Relaxed surfaces of TaZr3LiN6 (C2)

Miller indices refer to the conventional cell with roughly a = 5.3 Å, b = 10.0 Å, c = 5.3 Å, beta = 105.8°. A slab's termination, or an adsorbate's site, needn't be the most stable one. Unless it was free, the lattice is the bulk crystal's, which may come from another functional.

A (11-1) slab (6 Li, 36 N, 6 Ta and 18 Zr atoms), relaxed in r2SCAN with the first 24 atoms held:
66
Lattice="5.657 0 0 2.0331 12.3194 0 0 0 26.7249" pbc="T T F"
Li 2.163 3.964 11.408
Li 6.008 10.124 11.408
N 4.101 2.883 12.019
N 2.289 9.043 12.019
N 3.172 5.913 12.104
N 7.017 12.072 12.104
Zr 5.829 1.696 12.632
Zr 4.017 7.856 12.632
Zr 4.991 4.796 12.662
Zr 3.179 10.956 12.662
N 1.191 3.722 13.178
N 5.036 9.882 13.178
N 2.048 0.523 13.368
N 5.893 6.682 13.368
Zr 2.97 2.52 13.872
Ta 2.109 5.613 13.891
Zr 6.815 8.679 13.872
Ta 5.954 11.772 13.891
N 4.669 1.291 14.407
N 3.727 4.471 14.424
N 2.858 7.451 14.407
N 1.915 10.63 14.424
Li 1.479 0.399 15.317
Li 5.325 6.559 15.317
Li 5.117 1.527 7.558
N 1.031 0.351 8.223
N 5.782 3.305 8.276
N 4.943 6.442 8.257
N 3.924 9.528 8.297
Zr 6.452 5.245 8.838
Zr 5.561 8.317 8.844
Zr 4.597 11.386 8.833
Zr 1.775 2.165 8.938
N 3.8 1.19 9.172
N 1.902 7.322 9.318
N 6.632 10.253 9.436
N 2.834 4.076 9.457
Ta 4.59 3.022 9.923
Zr 3.654 6.107 9.888
Ta 2.738 9.127 9.873
Zr 7.484 12.229 9.927
N 5.43 4.869 10.541
N 4.456 8.042 10.546
N 3.599 11.07 10.541
N 0.638 1.881 10.589
N 2.428 2.331 15.957
N 1.583 5.47 15.975
N 6.316 8.502 15.983
N 5.422 11.661 15.97
Zr 4.331 1.232 16.576
Zr 3.419 4.356 16.567
Zr 2.535 7.423 16.64
Zr 7.282 10.482 16.592
N 0.473 0.147 17.099
N 4.324 6.273 17.101
N 3.4 9.321 17.231
N 5.121 3.116 17.406
Ta 1.493 2.098 17.584
Ta 5.38 8.288 17.616
Zr 6.26 5.169 17.737
Zr 4.447 11.311 17.73
N 2.933 0.989 18.335
N 2.154 3.82 18.3
N 6.777 7.081 18.298
N 5.967 10.028 18.261
Li 3.71 2.726 19.012

A (10-1) slab (5 Li, 30 N, 5 Ta and 15 Zr atoms), relaxed in r2SCAN:
55
Lattice="6.4207 0 0 0 9.9888 0 0 0 23.7004" pbc="T T F"
N 1.578 0.04 7.456
Li 6.394 5.375 7.456
N 4.843 0.025 7.629
N 4.922 2.873 7.619
N 1.574 7.053 7.617
Zr 3.209 1.612 7.702
N 1.529 2.903 7.659
N 4.862 6.989 7.684
Zr 3.192 8.366 7.66
Zr 0.03 8.466 7.691
Ta 0.024 1.637 7.826
N 6.362 5.084 9.587
Ta 4.843 6.615 9.627
N 0.004 1.922 9.719
Zr 1.641 3.46 9.71
Zr 4.824 3.497 9.698
Zr 1.617 6.6 9.684
N 3.285 8.05 9.683
N 6.362 8.05 9.722
Li 4.75 9.948 9.716
N 3.23 1.95 9.757
N 3.268 5.062 9.811
N 4.766 0.067 11.742
N 1.674 2.974 11.845
N 4.809 6.977 11.819
Zr 0.017 1.562 11.85
Ta 3.228 1.619 11.85
N 4.782 2.974 11.856
Li 3.228 5.35 11.85
N 1.647 6.977 11.882
Zr 0.017 8.372 11.85
Zr 3.228 8.46 11.85
N 1.689 0.067 11.958
N 3.226 1.95 13.943
N 3.187 5.062 13.89
N 0.031 1.922 13.982
Zr 1.632 3.497 14.002
Zr 4.815 3.46 13.99
Zr 4.839 6.6 14.016
N 0.093 8.05 13.979
N 3.171 8.05 14.017
Li 1.706 9.948 13.985
N 0.093 5.084 14.113
Ta 1.613 6.615 14.073
Ta 0.011 1.637 15.874
Zr 3.246 1.612 15.999
N 4.927 2.903 16.041
N 1.594 6.989 16.016
Zr 3.263 8.366 16.04
Zr 0.005 8.466 16.009
N 1.612 0.025 16.072
N 1.533 2.873 16.082
N 4.881 7.053 16.083
N 4.878 0.04 16.244
Li 0.061 5.375 16.245

A (11-1) slab (3 Li, 18 N, 3 Ta and 9 Zr atoms), relaxed in r2SCAN with the first 11 atoms held:
33
Lattice="5.657 0 0 -1.812 6.1597 0 0 0 25.8327" pbc="T T F"
Li 2.163 3.964 11.408
N 4.101 2.883 12.019
N 3.172 5.913 12.104
Zr 0.172 1.696 12.632
Zr -0.666 4.796 12.662
N 1.191 3.722 13.178
N 2.048 0.523 13.368
Zr 2.97 2.52 13.872
Ta 2.109 5.613 13.891
N 4.669 1.291 14.407
N 3.727 4.471 14.424
Li 5.065 1.51 7.567
N 0.993 0.327 8.19
N 0.081 3.298 8.228
Zr 0.702 5.211 8.77
Zr 1.729 2.154 8.909
N 3.747 1.157 9.158
N 2.773 4.067 9.451
Ta 4.545 3.006 9.964
Zr 3.588 6.072 9.95
N 0.589 1.873 10.547
N -0.274 4.865 10.484
Li 1.358 0.295 15.252
N 2.425 2.328 15.93
N 1.541 5.464 15.893
Zr 3.388 4.303 16.617
Zr 4.291 1.232 16.656
N 0.422 0.1 17.084
N -0.504 3.127 17.202
Ta 1.479 2.094 17.565
Zr 0.545 5.129 17.683
N 2.882 0.908 18.242
N 2.071 3.831 18.218

A (131) slab (5 Li, 30 N, 5 Ta and 15 Zr atoms), relaxed in r2SCAN with the first 11 atoms held:
55
Lattice="7.2613 0 0 -2.507 8.1154 0 0 0 24.7426" pbc="T T F"
N 1.5 7.154 12.122
N 2.688 3.057 12.198
N 5.904 1.723 12.408
Ta 0.733 2.47 12.386
Zr -0.556 6.516 12.35
Zr 3.646 1.14 12.462
Zr 2.446 5.214 12.515
N 4.523 5.958 12.48
N 1.55 0.548 12.621
N 0.351 4.526 12.591
Li 4.117 7.946 12.603
N 0.961 0.328 7.391
N -0.392 4.329 7.423
Zr 0.7 2.469 7.828
Zr -0.536 6.49 7.849
Zr 3.739 7.799 7.754
Li 3.476 1.093 7.886
N 2.904 3.029 7.922
Ta 4.958 3.762 7.906
N 5.78 1.822 7.954
N 4.587 5.812 7.99
N 1.459 7.244 8.032
N 4.978 3.762 9.827
N 3.624 7.781 9.832
Zr 2.813 3.101 10.024
N -0.482 6.432 10.039
Ta 1.563 7.163 10.006
N 0.668 2.542 10.068
Zr 4.52 5.886 10.144
Zr 5.844 1.755 10.164
Li 0.119 4.494 10.21
N 3.776 1.124 10.331
N 2.466 5.266 10.349
N 0.609 2.445 14.414
N -0.75 6.467 14.495
Zr 5.856 1.829 14.659
Ta 4.597 5.893 14.738
Zr 1.537 0.494 14.831
N 3.651 1.267 14.849
Zr 0.283 4.581 14.786
N 2.521 5.116 14.817
Li 3.258 3.249 14.887
N 5.393 3.946 14.99
N 4.165 7.92 14.955
N 5.773 1.804 16.833
N 4.501 5.855 16.816
N 1.808 0.469 16.906
Ta 3.642 1.198 16.858
N 0.312 4.726 16.89
Zr 2.415 5.102 16.967
Zr 5.492 3.9 17.054
Zr 4.013 7.964 17.056
Li 0.06 6.74 17.206
N 3.396 3.194 17.289
N 2.047 7.428 17.388

A (111) slab (4 Li, 24 N, 4 Ta and 12 Zr atoms), relaxed in r2SCAN with the first 15 atoms held:
44
Lattice="5.657 0 0 -2.4786 7.8767 0 0 0 26.2793" pbc="T T F"
N -0.236 7.048 11.569
Li 2.811 1.12 11.686
N 3.783 2.906 11.664
N 5.278 0.108 12.46
N 1.247 4.051 12.561
Zr 1.64 6.172 12.643
Zr -0.017 2.261 12.667
Ta 2.865 3.381 13.628
Zr -1.158 7.301 13.613
N 1.802 1.57 13.706
N 3.368 5.418 13.745
N 4.738 2.73 14.625
Li -0.351 4.678 14.743
N 0.621 6.465 14.72
N 2.116 3.666 15.516
N 0.371 2.232 7.449
N 1.954 5.96 7.473
Zr 5.634 0.033 7.573
Ta 1.498 3.943 7.709
N 3.049 3.428 8.666
Li 3.648 5.369 8.764
N -1.089 7.164 8.759
N 4.54 0.441 9.182
N 0.437 4.379 9.221
Zr -0.734 2.533 9.299
Zr 0.856 6.545 9.315
N 2.501 5.895 10.626
Ta -1.933 7.646 10.644
N 0.891 1.829 10.665
Zr 2.118 3.7 10.66
Zr 0.849 1.908 15.649
Zr 2.36 5.852 15.666
N -1.947 7.614 15.673
Zr 3.707 3.048 16.963
N -1.552 5.198 17.04
N 2.541 1.173 17.073
Ta -0.468 6.997 17.066
Li 4.791 0.295 17.472
N -0.12 2.176 17.56
N 1.408 6.342 17.603
Zr 1.449 1.715 18.692
Zr 2.953 5.553 18.674
N -1.428 7.382 18.749
N 2.68 3.461 18.814
